Relaxed crystal structures

AcS (P63/mmc), relaxed in r2SCAN+rVV10:
{"group": "P6_3/mmc", "cell": {"a": 4.228, "c": 7.437}, "sites": [["S", "2a", 0, 0, 0], ["Ac", "2c", "1/3", "2/3", 0.25]]}

AcS (P-6m2), relaxed in r2SCAN+rVV10:
{"group": "P-6m2", "cell": {"a": 4.093, "c": 4.028}, "sites": [["Ac", "1a", 0, 0, 0], ["S", "1d", "1/3", "2/3", 0.5]]}
